Relaxed surfaces of YVO4 (I41/a)

Miller indices refer to the conventional cell with roughly a = 5.1 Å, c = 11.4 Å. A slab's termination, or an adsorbate's site, needn't be the most stable one. Unless it was free, the lattice is the bulk crystal's, which may come from another functional.

A (001) slab (16 O, 4 V and 4 Y atoms), relaxed in r2SCAN+rVV10:
24
Lattice="5.0144 0 0 0 5.0144 0 0 0 25.4734" pbc="T T F"
O 4.165 0.095 7.663
O 0.849 2.412 7.663
V 0 1.254 8.553
Y 2.507 3.761 8.636
O 1.284 0.432 9.436
O 3.731 2.076 9.436
O 1.273 2.992 10.454
O 3.741 4.529 10.454
Y 2.507 1.254 11.322
V 0 3.761 11.335
O 0.73 0.008 12.239
O 4.284 2.499 12.239
O 3.238 0.008 13.234
O 1.777 2.499 13.234
V 2.507 3.761 14.138
Y 0 1.254 14.151
O 3.781 2.992 15.019
O 1.234 4.529 15.019
O 3.791 0.432 16.038
O 1.224 2.076 16.038
Y 0 3.761 16.837
V 2.507 1.254 16.921
O 1.658 0.095 17.811
O 3.357 2.412 17.811

A (114) slab (40 O, 10 V and 10 Y atoms), relaxed in r2SCAN+rVV10:
60
Lattice="7.0914 0 0 3.5457 9.0234 0 0 0 28.3333" pbc="T T F"
O 6.53 1.817 7.955
V 7.649 1.743 9.205
O 2.184 2.594 9.243
Y 4.539 1.985 9.282
O 7.456 4.779 9.342
O 0.82 0.13 9.553
O 4.557 4.232 9.64
O 7.86 8.831 9.803
O 5.766 6.668 10.243
Y 2.405 4.682 10.292
V 6.066 5.033 10.265
O 6.473 2.268 10.388
V 8.081 8.179 11.341
O 8.534 6.502 11.37
O 4.015 2.016 11.534
Y 4.568 8.108 11.524
O 6.509 4.519 11.886
O 9.477 8.985 11.947
O 3.965 5.851 12.006
O 1.282 1.344 12.078
O 2.168 3.848 12.307
O 6.669 8.363 12.353
V 2.659 2.198 12.564
Y 6.201 2.248 12.572
Y 7.92 5.411 13.525
V 4.387 5.335 13.574
O 4.731 3.646 13.735
O 4.14 8.222 13.835
O 5.806 6.209 14.05
O 3.058 1.597 14.128
O 7.579 3.181 14.205
O 8.377 7.593 14.284
O 2.952 5.579 14.499
O 5.906 1.132 14.599
Y 6.262 8.39 14.809
V 9.796 8.467 14.76
Y 4.437 2.53 15.762
V 7.978 2.58 15.769
O 1.378 0.93 16.026
O 7.514 5.439 15.98
O 2.263 3.434 16.255
O 3.127 7.95 16.327
O 4.128 0.259 16.448
O 4.706 4.817 16.386
O 6.622 2.762 16.8
Y 2.523 5.693 16.809
V 6.101 5.622 16.992
O 5.649 7.299 16.963
O 4.164 2.51 17.945
Y 1.141 0.096 18.041
O 8.417 7.134 18.09
V 8.117 8.768 18.068
O 6.323 4.971 18.53
O 6.08 0.546 18.693
O 2.725 4.648 18.78
O 3.181 0 18.992
O 1.361 2.184 19.091
Y 6.098 2.793 19.051
V 2.988 3.035 19.128
O 4.107 2.961 20.379

A (112) slab (32 O, 8 V and 8 Y atoms), relaxed in r2SCAN+rVV10:
48
Lattice="6.6111 0 0 0 7.0914 0 0 0 27.6329" pbc="T T F"
O 2.788 6.424 7.724
O 5.96 6.604 8.506
O 1.318 1.465 8.675
O 5.392 2.376 8.951
V 6.422 0.956 9.249
O 3.997 4.643 9.329
V 3.038 6.144 9.266
Y 6.218 4.528 9.448
Y 3.131 2.519 9.479
O 1.523 5.675 10.016
O 3.662 0.494 10.12
O 1.138 3.116 10.672
O 6.406 0.577 10.97
O 3.941 2.991 11.537
O 5.942 4.852 11.627
O 3.488 5.825 12.141
Y 4.509 0.854 12.291
V 1.142 2.668 12.33
Y 1.184 6.227 12.263
V 4.437 4.424 12.359
O 2.137 1.264 12.454
O 6.232 2.301 13.056
O 1.713 4.076 13.145
O 5.888 6.568 13.603
O 4.437 4.069 14.03
O 2.001 6.561 14.488
O 4.093 1.245 14.577
O 1.577 2.282 15.179
V 2.572 0.878 15.303
Y 5.816 2.691 15.342
V 5.887 6.213 15.274
Y 2.53 4.41 15.369
O 0.226 4.813 15.492
O 4.383 5.785 16.006
O 6.384 0.555 16.096
O 3.919 2.968 16.663
O 2.575 0.43 16.961
O 0.052 3.052 17.513
O 2.191 4.962 17.617
Y 0.583 1.027 18.153
Y 4.107 6.109 18.185
O 6.328 5.994 18.304
V 3.903 2.59 18.384
V 0.676 4.493 18.367
O 4.933 1.17 18.682
O 2.396 2.08 18.958
O 4.365 4.033 19.127
O 0.926 4.213 19.909

A (001) slab (24 O, 6 V and 6 Y atoms), relaxed in r2SCAN+rVV10 with the first 16 atoms held:
36
Lattice="5.0144 0 0 0 5.0144 0 0 0 31.0532" pbc="T T F"
O 0.73 0.017 12.244
O 4.285 2.49 12.244
O 3.237 0.017 13.23
O 1.778 2.49 13.23
Y 0 1.254 14.132
V 2.507 3.761 14.132
O 3.778 3.031 15.033
O 1.236 4.49 15.033
O 3.778 0.524 16.02
O 1.236 1.983 16.02
V 2.507 1.254 16.922
Y 0 3.761 16.922
O 3.237 2.524 17.823
O 1.778 4.997 17.823
O 0.73 2.524 18.81
O 4.285 4.997 18.81
O 4.166 0.093 7.665
O 0.848 2.414 7.665
V 0 1.254 8.554
Y 2.507 3.761 8.639
O 1.284 0.434 9.437
O 3.73 2.073 9.437
O 1.271 2.997 10.46
O 3.744 4.524 10.46
Y 2.507 1.254 11.328
V 0 3.761 11.345
V 0 1.254 19.708
Y 2.507 3.761 19.725
O 1.271 0.49 20.593
O 3.744 2.017 20.593
O 1.284 2.941 21.616
O 3.73 4.581 21.616
Y 2.507 1.254 22.414
V 0 3.761 22.499
O 4.166 2.6 23.389
O 0.848 4.921 23.389
